Relaxed crystal structures

Li2GeVO5 (P4/nmm), relaxed in r2SCAN+rVV10:
{"group": "P4/nmm", "origin": 2, "cell": {"a": 6.491, "c": 4.477}, "sites": [["Li", "4d", 0, 0, 0], ["Ge", "2b", 0.75, 0.25, 0.5], ["V", "2c", 0.25, 0.25, 0.4038], ["O", "2c", 0.25, 0.25, 0.769], ["O", "8i", 0.25, 0.5354, 0.2638]]}

Cu2Ge3O8 (C2/m), relaxed in r2SCAN+rVV10:
{"group": "C2/m", "cell": {"a": 9.724, "b": 5.62, "c": 4.943, "beta": 101.05}, "sites": [["Cu", "4i", 0.281, 0, 0.931], ["Ge", "2a", 0, 0, 0], ["Ge", "4h", 0, 0.2615, 0.5], ["O", "4i", 0.0973, 0, 0.3634], ["O", "4i", 0.3946, 0, 0.6084], ["O", "8j", 0.117, 0.2272, 0.8673]]}

Ca3Cu2Ge3O12 (Ia-3d), relaxed in r2SCAN+rVV10:
{"group": "Ia-3d", "cell": {"a": 12.21}, "sites": [["Ca", "24c", 0.125, 0, 0.25], ["Cu", "16a", 0, 0, 0], ["Ge", "24d", 0.375, 0, 0.25], ["O", "96h", 0.0333, 0.0518, 0.6509]]}

Cu3GeO4 (Pmn21), relaxed in r2SCAN+rVV10:
{"group": "Pmn2_1", "cell": {"a": 6.409, "b": 5.453, "c": 5.183}, "sites": [["Cu", "2a", 0, 0.2337, 0], ["Cu", "4b", 0.2154, 0.6312, 0.0067], ["Ge", "2a", 0, 0.88, 0.4589], ["O", "2a", 0, 0.1846, 0.5652], ["O", "2a", 0, 0.8702, 0.1134], ["O", "4b", 0.2136, 0.7107, 0.5772]]}

Cu3GeO4 (Cmcm), relaxed in r2SCAN+rVV10:
{"group": "Cmcm", "cell": {"a": 5.406, "b": 13.539, "c": 5.845}, "sites": [["Cu", "4a", 0, 0, 0], ["Cu", "8d", 0.25, 0.25, 0], ["Ge", "4c", 0, 0.5819, 0.25], ["O", "8g", 0.2296, 0.0113, 0.25], ["O", "8f", 0, 0.6587, 0.0053]]}

CuGeO3 (Pmma), relaxed in r2SCAN+rVV10:
{"group": "Pmma", "cell": {"a": 8.23, "b": 2.947, "c": 4.819}, "sites": [["Cu", "2c", 0, 0, 0.5], ["Ge", "2f", 0.25, 0.5, 0.0663], ["O", "2e", 0.25, 0, 0.8596], ["O", "4j", 0.0776, 0.5, 0.2778]]}
